Relaxed structures from a DFT study of C2H6 adsorbed on Al/Ir-terminated IrAl(110)

They can include metastable forms and reference structures, such as a clean host or a free molecule. Learned potentials proposed many of the starting structures, and made any amorphous part.

A slab (Al32C2H6Ir32), relaxed in rev-vdW-DF2 with the first 32 atoms held:
72
Lattice="10.4141 0 0 -3.4714 9.8185 0 0 0 25" pbc="T T F"
Ir 0.868 1.227 6
Al 3.471 1.227 6
Ir 6.075 1.227 6
Al 8.678 1.227 6
Al 0 3.682 6
Ir 2.603 3.682 6
Al 5.207 3.682 6
Ir 7.81 3.682 6
Ir -0.868 6.136 6
Al 1.736 6.136 6
Ir 4.339 6.136 6
Al 6.943 6.136 6
Al -1.736 8.591 6
Ir 0.868 8.591 6
Al 3.471 8.591 6
Ir 6.075 8.591 6
Al 0 0 8.126
Ir 2.603 0 8.126
Al 5.207 0 8.126
Ir 7.81 0 8.126
Ir -0.868 2.455 8.126
Al 1.736 2.455 8.126
Ir 4.339 2.455 8.126
Al 6.943 2.455 8.126
Al -1.736 4.909 8.126
Ir 0.868 4.909 8.126
Al 3.471 4.909 8.126
Ir 6.075 4.909 8.126
Ir -2.603 7.364 8.126
Al 0 7.364 8.126
Ir 2.603 7.364 8.126
Al 5.207 7.364 8.126
Ir 0.867 1.228 10.198
Ir 6.075 1.227 10.197
Ir 2.603 3.681 10.197
Ir 7.809 3.683 10.199
Ir -0.868 6.136 10.197
Ir 4.341 6.136 10.199
Ir 0.869 8.591 10.198
Ir 6.075 8.591 10.197
Al 3.47 1.225 10.275
Al 8.678 1.227 10.277
Al 0 3.682 10.277
Al 5.207 3.681 10.277
Al 1.736 6.137 10.277
Al 6.944 6.138 10.277
Al -1.735 8.592 10.276
Al 3.472 8.591 10.277
Ir 2.603 -0.001 12.28
Ir 7.81 0 12.28
Ir 4.336 2.45 12.278
Ir 9.545 2.455 12.28
Ir 0.868 4.909 12.28
Ir 6.076 4.911 12.282
Ir -2.6 7.368 12.279
Ir 2.605 7.364 12.28
Al 0 0.002 12.528
Al 6.942 2.449 12.514
Al 1.732 2.452 12.524
Al -1.73 4.913 12.518
Al 3.466 4.908 12.51
Al 0.002 7.364 12.528
Al 5.209 7.37 12.519
Al 1.735 9.815 12.526
H 6.003 4.84 15.028
H 4.277 3.022 15.372
H 3.591 4.597 15.825
C 5.76 4.474 16.045
C 4.367 3.858 16.087
H 6.535 3.742 16.318
H 5.849 5.332 16.728
H 4.125 3.468 17.087

A slab (Al32C2H6Ir32), relaxed in rev-vdW-DF2 with the first 32 atoms held:
72
Lattice="10.4141 0 0 -3.4714 9.8185 0 0 0 25" pbc="T T F"
Ir 0.868 1.227 6
Al 3.471 1.227 6
Ir 6.075 1.227 6
Al 8.678 1.227 6
Al 0 3.682 6
Ir 2.603 3.682 6
Al 5.207 3.682 6
Ir 7.81 3.682 6
Ir -0.868 6.136 6
Al 1.736 6.136 6
Ir 4.339 6.136 6
Al 6.943 6.136 6
Al -1.736 8.591 6
Ir 0.868 8.591 6
Al 3.471 8.591 6
Ir 6.075 8.591 6
Al 0 0 8.126
Ir 2.603 0 8.126
Al 5.207 0 8.126
Ir 7.81 0 8.126
Ir -0.868 2.455 8.126
Al 1.736 2.455 8.126
Ir 4.339 2.455 8.126
Al 6.943 2.455 8.126
Al -1.736 4.909 8.126
Ir 0.868 4.909 8.126
Al 3.471 4.909 8.126
Ir 6.075 4.909 8.126
Ir -2.603 7.364 8.126
Al 0 7.364 8.126
Ir 2.603 7.364 8.126
Al 5.207 7.364 8.126
Ir 0.868 1.227 10.197
Ir 6.073 1.228 10.199
Ir 2.605 3.681 10.199
Ir 7.811 3.682 10.197
Ir -0.867 6.136 10.198
Ir 4.339 6.137 10.197
Ir 0.868 8.591 10.197
Ir 6.074 8.592 10.198
Al 3.471 1.226 10.277
Al 8.678 1.227 10.277
Al 0 3.682 10.277
Al 5.208 3.684 10.277
Al 1.736 6.136 10.277
Al 6.943 6.137 10.276
Al -1.737 8.589 10.275
Al 3.472 8.591 10.277
Ir 7.809 0.001 12.28
Ir -0.867 2.454 12.28
Ir 4.34 2.457 12.282
Ir 0.869 4.909 12.28
Ir 6.078 4.913 12.279
Ir -2.604 7.363 12.279
Ir 2.604 7.363 12.28
Ir -0.871 9.813 12.278
Al 1.731 2.453 12.51
Al 6.949 2.459 12.517
Al -1.734 4.91 12.528
Al 3.474 4.915 12.519
Al -0.001 7.36 12.526
Al 5.207 7.366 12.528
Al 1.735 9.813 12.512
Al 6.938 9.816 12.524
H 4.295 2.36 15.017
H 2.585 0.525 15.346
H 1.909 2.079 15.876
C 4.083 1.956 16.026
C 2.694 1.335 16.087
H 4.869 1.218 16.248
H 4.192 2.789 16.737
H 2.484 0.907 17.079

A slab (Al32C2H6Ir32), relaxed in rev-vdW-DF2 with the first 32 atoms held:
72
Lattice="10.4141 0 0 -3.4714 9.8185 0 0 0 25" pbc="T T F"
Ir 0.868 1.227 6
Al 3.471 1.227 6
Ir 6.075 1.227 6
Al 8.678 1.227 6
Al 0 3.682 6
Ir 2.603 3.682 6
Al 5.207 3.682 6
Ir 7.81 3.682 6
Ir -0.868 6.136 6
Al 1.736 6.136 6
Ir 4.339 6.136 6
Al 6.943 6.136 6
Al -1.736 8.591 6
Ir 0.868 8.591 6
Al 3.471 8.591 6
Ir 6.075 8.591 6
Al 0 0 8.126
Ir 2.603 0 8.126
Al 5.207 0 8.126
Ir 7.81 0 8.126
Ir -0.868 2.455 8.126
Al 1.736 2.455 8.126
Ir 4.339 2.455 8.126
Al 6.943 2.455 8.126
Al -1.736 4.909 8.126
Ir 0.868 4.909 8.126
Al 3.471 4.909 8.126
Ir 6.075 4.909 8.126
Ir -2.603 7.364 8.126
Al 0 7.364 8.126
Ir 2.603 7.364 8.126
Al 5.207 7.364 8.126
Ir 0.868 1.227 10.197
Ir 6.074 1.228 10.198
Ir 2.602 3.683 10.199
Ir 7.811 3.681 10.197
Ir -0.866 6.136 10.199
Ir 4.34 6.136 10.197
Ir 0.868 8.591 10.197
Ir 6.076 8.591 10.198
Al 3.472 1.227 10.277
Al 8.677 1.225 10.276
Al 0 3.681 10.277
Al 5.207 3.682 10.277
Al 1.737 6.138 10.277
Al 6.943 6.137 10.277
Al -1.736 8.591 10.277
Al 3.472 8.592 10.276
Ir 2.604 -0.001 12.28
Ir 7.81 -0.001 12.28
Ir 9.543 2.45 12.279
Ir 4.338 2.455 12.28
Ir 0.869 4.912 12.281
Ir 6.076 4.909 12.28
Ir -2.602 7.364 12.28
Ir 2.607 7.368 12.279
Al 5.207 0.002 12.528
Al 1.735 2.449 12.512
Al 6.939 2.452 12.524
Al 3.478 4.913 12.518
Al 8.674 4.909 12.51
Al 0.002 7.37 12.52
Al 5.209 7.364 12.528
Al 6.942 9.815 12.526
H 0.838 4.797 15.037
H -0.87 2.95 15.313
H -1.536 4.483 15.915
C 0.641 4.351 16.032
C -0.75 3.73 16.086
H 1.427 3.603 16.212
H 0.76 5.152 16.776
H -0.947 3.261 17.061

A slab (Al32C2H6Ir32), relaxed in rev-vdW-DF2 with the first 32 atoms held:
72
Lattice="10.4141 0 0 -3.4714 9.8185 0 0 0 25" pbc="T T F"
Ir 0.868 1.227 6
Al 3.471 1.227 6
Ir 6.075 1.227 6
Al 8.678 1.227 6
Al 0 3.682 6
Ir 2.603 3.682 6
Al 5.207 3.682 6
Ir 7.81 3.682 6
Ir -0.868 6.136 6
Al 1.736 6.136 6
Ir 4.339 6.136 6
Al 6.943 6.136 6
Al -1.736 8.591 6
Ir 0.868 8.591 6
Al 3.471 8.591 6
Ir 6.075 8.591 6
Al 0 0 8.126
Ir 2.603 0 8.126
Al 5.207 0 8.126
Ir 7.81 0 8.126
Ir -0.868 2.455 8.126
Al 1.736 2.455 8.126
Ir 4.339 2.455 8.126
Al 6.943 2.455 8.126
Al -1.736 4.909 8.126
Ir 0.868 4.909 8.126
Al 3.471 4.909 8.126
Ir 6.075 4.909 8.126
Ir -2.603 7.364 8.126
Al 0 7.364 8.126
Ir 2.603 7.364 8.126
Al 5.207 7.364 8.126
Ir 0.866 1.228 10.199
Ir 6.074 1.227 10.197
Ir 2.603 3.683 10.197
Ir 7.812 3.681 10.199
Ir -0.868 6.137 10.197
Ir 4.34 6.136 10.198
Ir 0.867 8.592 10.198
Ir 6.075 8.591 10.197
Al 3.471 1.227 10.277
Al 8.677 1.225 10.277
Al 0 3.683 10.277
Al 5.207 3.682 10.277
Al 1.737 6.138 10.275
Al 6.943 6.137 10.277
Al -1.736 8.591 10.277
Al 3.471 8.59 10.276
Ir 2.603 0 12.28
Ir 4.339 2.455 12.28
Ir 9.545 2.452 12.281
Ir 0.871 4.914 12.278
Ir 6.076 4.908 12.28
Ir -2.603 7.364 12.28
Ir 2.604 7.365 12.28
Ir 4.336 9.814 12.279
Al 5.205 -0.001 12.528
Al 1.74 2.455 12.509
Al 6.937 2.451 12.518
Al -1.735 4.914 12.512
Al 3.476 4.912 12.524
Al 0.001 7.367 12.526
Al 5.207 7.362 12.528
Al 6.941 9.812 12.519
H -0.795 2.544 15.032
H 0.903 4.396 15.325
H 1.599 2.852 15.861
C -0.575 2.958 16.035
C 0.81 3.591 16.075
H 9.05 3.691 16.262
H -0.668 2.13 16.754
H 1.028 4.03 17.06

A slab (Al32C2H6Ir32), relaxed in rev-vdW-DF2 with the first 32 atoms held:
72
Lattice="10.4141 0 0 -3.4714 9.8185 0 0 0 25" pbc="T T F"
Ir 0.868 1.227 6
Al 3.471 1.227 6
Ir 6.075 1.227 6
Al 8.678 1.227 6
Al 0 3.682 6
Ir 2.603 3.682 6
Al 5.207 3.682 6
Ir 7.81 3.682 6
Ir -0.868 6.136 6
Al 1.736 6.136 6
Ir 4.339 6.136 6
Al 6.943 6.136 6
Al -1.736 8.591 6
Ir 0.868 8.591 6
Al 3.471 8.591 6
Ir 6.075 8.591 6
Al 0 0 8.126
Ir 2.603 0 8.126
Al 5.207 0 8.126
Ir 7.81 0 8.126
Ir -0.868 2.455 8.126
Al 1.736 2.455 8.126
Ir 4.339 2.455 8.126
Al 6.943 2.455 8.126
Al -1.736 4.909 8.126
Ir 0.868 4.909 8.126
Al 3.471 4.909 8.126
Ir 6.075 4.909 8.126
Ir -2.603 7.364 8.126
Al 0 7.364 8.126
Ir 2.603 7.364 8.126
Al 5.207 7.364 8.126
Ir 0.868 1.227 10.197
Ir 6.074 1.228 10.198
Ir 2.602 3.683 10.199
Ir 7.81 3.681 10.197
Ir -0.866 6.136 10.199
Ir 4.339 6.137 10.197
Ir 0.868 8.591 10.197
Ir 6.076 8.591 10.198
Al 3.471 1.227 10.278
Al 8.677 1.225 10.275
Al -0.001 3.681 10.277
Al 5.207 3.682 10.277
Al 1.737 6.138 10.277
Al 6.942 6.137 10.277
Al -1.736 8.591 10.277
Al 3.472 8.592 10.276
Ir 2.603 0 12.28
Ir 7.81 0 12.28
Ir 9.542 2.449 12.278
Ir 4.338 2.456 12.28
Ir 0.868 4.91 12.282
Ir 6.074 4.908 12.279
Ir -2.602 7.363 12.28
Ir 2.607 7.369 12.278
Al 5.208 0.003 12.528
Al 1.734 2.448 12.515
Al 6.939 2.452 12.526
Al 3.477 4.913 12.517
Al 8.672 4.906 12.509
Al 0.002 7.371 12.517
Al 5.21 7.365 12.527
Al 6.942 9.815 12.527
H 0.754 4.913 14.985
H -1.064 3.215 15.445
H -1.695 4.856 15.707
C 0.458 4.666 16.024
C -0.963 4.116 16.072
H 1.189 3.935 16.402
H 0.561 5.587 16.616
H -1.258 3.844 17.096
